Relaxed point defects in Cu2AlGaTe4 (I-4)

Each is one defect in a periodic cell, named by the atoms that it adds and removes. Nearby atoms may have rearranged, and its site needn't be the most stable one. Unless it was free, the lattice is the bulk crystal's, which may come from another functional.

One interstitial H atom (Al6Cu12Ga6HTe24, charge +1), loosely relaxed in HSE06:
49
Lattice="3.019 -9.057 -6.0058 3.019 9.057 -6.0058 9.057 -3.019 6.0058" pbc="T T T"
Cu 6.057 -3.039 -9.002
Ga 9.162 -0.093 -8.898
Cu 5.956 3.089 -8.95
Te 4.509 -4.471 -7.505
Te 7.528 -1.556 -7.486
Te 4.517 1.543 -7.493
Al 6.139 -5.926 -6.093
Cu 3.019 -2.99 -6.002
Cu 9.069 -3.012 -6.003
Al 6.036 0.018 -5.995
Al 12.073 0.008 -5.967
Cu 9.047 3.028 -6.001
Al 6.002 6.028 -5.989
H 3.966 -8.444 -5.395
Te 13.576 -4.578 -4.46
Te 7.608 -4.497 -4.478
Te 4.489 -1.491 -4.509
Te 10.518 -1.496 -4.501
Te 7.593 1.512 -4.51
Te 4.479 4.513 -4.503
Te 4.687 -7.34 -4.318
Cu 9.07 -6.034 -2.99
Ga 6.031 -2.986 -2.995
Ga 12.051 -3.003 -2.995
Cu 3.017 0.023 -3.014
Cu 9.05 0.008 -2.994
Ga 6.054 3.023 -3.013
Ga 12.041 3.014 -3.018
Cu 9.036 6.027 -3.012
Te 10.515 -10.547 -1.539
Te 7.571 -7.494 -1.463
Te 10.554 -4.552 -1.489
Te 4.519 -4.54 -1.483
Te 1.523 -1.488 -1.534
Te 7.547 -1.459 -1.49
Te 4.534 1.474 -1.507
Te 10.558 1.475 -1.493
Te 7.544 4.566 -1.494
Cu 11.738 5.747 -0.287
Al 9.044 -3.014 0.002
Cu 6.04 0.007 0.003
Cu 12.068 0.002 -0.001
Al 9.031 3.002 -0.006
Te 10.6 -7.518 1.491
Te 7.493 -4.517 1.492
Te 4.565 -1.519 1.473
Te 10.6 -1.51 1.489
Te 7.491 1.511 1.5
Ga 9.07 0.01 2.971

One interstitial H atom (Al6Cu12Ga6HTe24, atomic moments summing to 0.6 μB), relaxed in HSE06:
49
Lattice="3.019 -9.057 -6.0058 3.019 9.057 -6.0058 9.057 -3.019 6.0058" pbc="T T T"
Cu 6.054 -3.017 -9.035
Ga 9.069 -0.175 -8.97
Cu 5.92 3.086 -8.964
Te 4.483 -4.427 -7.572
Te 4.533 1.53 -7.476
Te 7.449 -1.653 -7.367
Al 6.088 -5.854 -6.112
Cu 3.018 -2.991 -5.998
Cu 9.083 -3.042 -5.958
Al 6.014 -0.036 -5.959
Cu 3.018 3.021 -5.999
Cu 9.065 3.009 -6.005
H 4.026 -8.385 -5.396
Te 7.61 -4.515 -4.458
Te 13.583 -4.54 -4.476
Te 4.439 -1.488 -4.455
Te 10.541 -1.492 -4.508
Te 7.576 1.508 -4.512
Te 4.501 4.531 -4.515
Te 4.69 -7.203 -4.344
Cu 9.061 -6.055 -2.96
Ga 6.028 -2.999 -2.999
Ga 12.055 -2.99 -2.984
Cu 2.982 0.039 -2.964
Cu 9.067 0.016 -3.016
Ga 6.042 3.018 -3.009
Cu 9.064 6.005 -2.991
Te 10.521 -10.55 -1.529
Te 7.554 -7.527 -1.48
Te 4.533 -4.583 -1.509
Te 10.555 -4.544 -1.489
Te 1.531 -1.514 -1.499
Te 7.562 -1.457 -1.519
Te 4.504 1.509 -1.483
Te 10.566 1.479 -1.494
Te 7.546 4.558 -1.489
Cu 11.807 5.803 -0.254
Al 9.037 -9.023 0.007
Al 3.06 -3.049 0.007
Al 9.035 -3.009 -0.001
Cu 6.047 0.013 -0.026
Al 9.044 3.008 -0.003
Te 4.665 -1.601 1.418
Te 10.591 -7.526 1.486
Te 7.498 -4.521 1.496
Te 10.589 -1.506 1.496
Te 7.483 1.523 1.487
Ga 9.038 -6.039 2.975
Ga 9.042 0.013 2.969

One interstitial H atom (Al6Cu12Ga6HTe24, charge -1), relaxed in HSE06:
49
Lattice="3.019 -9.057 -6.0058 3.019 9.057 -6.0058 9.057 -3.019 6.0058" pbc="T T T"
Cu 6.024 -0.019 -11.96
Ga 9.051 0.009 -9
Cu 5.929 -3.063 -8.921
Te 4.34 -4.593 -7.593
Te 7.523 -1.551 -7.506
Te 4.565 1.546 -7.541
Al 5.939 -5.921 -6.069
Cu 3.141 3.096 -6.05
Cu 9.026 -2.998 -5.966
Al 6.029 0.001 -6.008
Te 4.512 -7.533 -4.524
Te 7.572 -4.55 -4.498
Te 13.578 -4.524 -4.458
Te 4.5 -1.551 -4.539
Te 10.535 -1.496 -4.495
Te 7.561 1.535 -4.521
Te 4.504 4.603 -4.474
Cu 3.04 -6.017 -3.034
Ga 6.069 -3.004 -3.011
Cu 3.116 -0.075 -2.958
Cu 9.063 0.039 -3.029
Ga 6.007 3.022 -2.992
Ga 12.079 3.013 -2.985
Cu 9.099 -5.949 -2.906
Ga 11.99 -3.057 -2.915
Cu 8.982 5.994 -2.949
Te 7.563 -7.507 -1.49
Te 4.529 -4.536 -1.499
Te 1.516 -1.465 -1.476
Te 7.503 -1.37 -1.539
Te 4.468 1.535 -1.477
Te 10.56 1.479 -1.476
Te 10.512 -10.666 -1.45
Te 7.496 4.547 -1.45
Te 10.402 -4.383 -1.334
Cu 12.022 -5.996 -0.101
Al 9.061 -9.052 0.01
Cu 6.042 -6.027 -0.009
Al 3.044 -2.987 0.019
Cu 6 0.093 -0.021
Al 9.05 3.026 0.024
Al 8.828 -2.626 0.362
Te 10.605 -7.52 1.487
Te 4.59 -1.475 1.508
H 7.944 -1.514 1.465
Te 10.888 -1.509 1.49
Te 7.462 1.575 1.505
Te 7.475 -4.553 1.561
Ga 8.807 -0.399 2.607

One interstitial H atom (Al6Cu12Ga6HTe24, charge -3), loosely relaxed in HSE06:
49
Lattice="3.019 -9.057 -6.0058 3.019 9.057 -6.0058 9.057 -3.019 6.0058" pbc="T T T"
Ga 9.019 0.035 -8.999
Cu 5.992 -3.126 -8.879
Cu 5.985 2.988 -8.943
Te 4.334 -4.55 -7.554
Te 4.455 1.384 -7.638
Te 7.518 -1.537 -7.524
Al 6.007 0.069 -6.08
Cu 3.225 3.053 -6.114
Al 5.961 -5.863 -6.045
Cu 9.03 -2.925 -5.961
Al 11.979 0.064 -5.972
Cu 9.043 3.036 -5.99
Te 14.063 -4.736 -4.78
Te 4.55 -1.53 -4.571
Te 4.509 -7.469 -4.524
Te 7.587 -4.481 -4.476
Te 10.522 -1.436 -4.517
Te 7.577 1.494 -4.512
Te 4.538 4.589 -4.487
Ga 11.812 -3.659 -3.193
Cu 3.197 0.023 -3.067
Ga 6.065 -2.957 -2.97
Cu 9.047 -0.003 -3.026
Ga 6.073 3.039 -3.019
Ga 12.053 3.023 -2.991
Cu 9.092 -5.873 -2.856
Cu 8.881 6.048 -2.825
Te 1.633 -1.436 -1.626
Te 7.529 -7.448 -1.539
Te 4.515 -4.524 -1.488
Te 7.499 -1.355 -1.468
Te 10.591 1.398 -1.532
Te 4.482 1.589 -1.474
Te 10.473 -10.595 -1.415
Te 7.497 4.51 -1.343
Te 10.166 -4.449 -0.996
Cu 0.153 0.088 -0.133
Cu 11.987 -6.009 -0.011
Al 3.027 -2.948 0.003
Cu 6.016 0.174 0.027
Al 9.226 3.015 0.01
Al 8.776 -2.718 0.443
Te 10.577 -7.557 1.532
H 7.893 -1.517 1.5
Te 4.576 -1.441 1.518
Te 10.844 -1.44 1.469
Te 7.519 1.681 1.534
Te 7.319 -4.541 1.708
Ga 8.747 -0.384 2.602

One interstitial H atom (Al6Cu12Ga6HTe24, charge -2, atomic moments summing to 0.6 μB), relaxed in HSE06:
49
Lattice="3.019 -9.057 -6.0058 3.019 9.057 -6.0058 9.057 -3.019 6.0058" pbc="T T T"
Cu 6.103 -2.951 -8.939
Te 4.629 1.527 -7.545
Te 4.607 -4.419 -7.437
Te 7.641 -1.556 -7.431
Cu 3.115 2.965 -6.051
Al 6.057 -5.999 -6.008
Cu 9.206 -3.122 -6.031
Cu 3.038 -2.987 -6.001
Al 6.072 -0.011 -5.992
Cu 9.021 3.04 -5.964
Al 5.988 6.006 -5.982
Te 4.524 -7.558 -4.538
Te 7.602 -4.502 -4.503
Te 13.678 -4.495 -4.473
Te 10.547 -1.522 -4.495
Te 4.457 -1.445 -4.49
Te 7.572 1.511 -4.47
Te 4.49 4.498 -4.454
Cu 3.057 -6.021 -3.067
Ga 6.056 -9.048 -2.989
Ga 6.018 -2.999 -3.049
Ga 12.11 -3.023 -3.009
Cu 2.939 -0.005 -2.984
Cu 9.072 -0.02 -2.996
Cu 8.907 -5.975 -2.88
Ga 6.108 3.072 -2.901
Cu 9.084 6.034 -2.899
Te 10.642 -10.487 -1.601
Te 4.453 1.498 -1.553
Te 10.575 -4.581 -1.527
Te 4.506 -4.549 -1.498
Te 1.476 -1.494 -1.479
Te 7.53 -1.467 -1.494
Te 10.639 1.416 -1.537
Te 7.516 -7.535 -1.405
Te 7.751 4.415 -1.387
Cu 12.011 -12.01 -0.052
Cu 5.885 -0.062 -0.07
Al 9.112 -9.155 -0.05
Al 9.08 -3.026 -0.038
Al 9.243 2.639 0.37
Te 10.607 -7.553 1.442
Te 10.665 -1.582 1.392
Te 7.081 1.621 1.43
H 10.098 1.553 1.417
Te 7.519 -4.498 1.488
Te 4.536 -1.573 1.528
Ga 9.201 0.397 2.58
Ga 9.054 -6.063 2.962
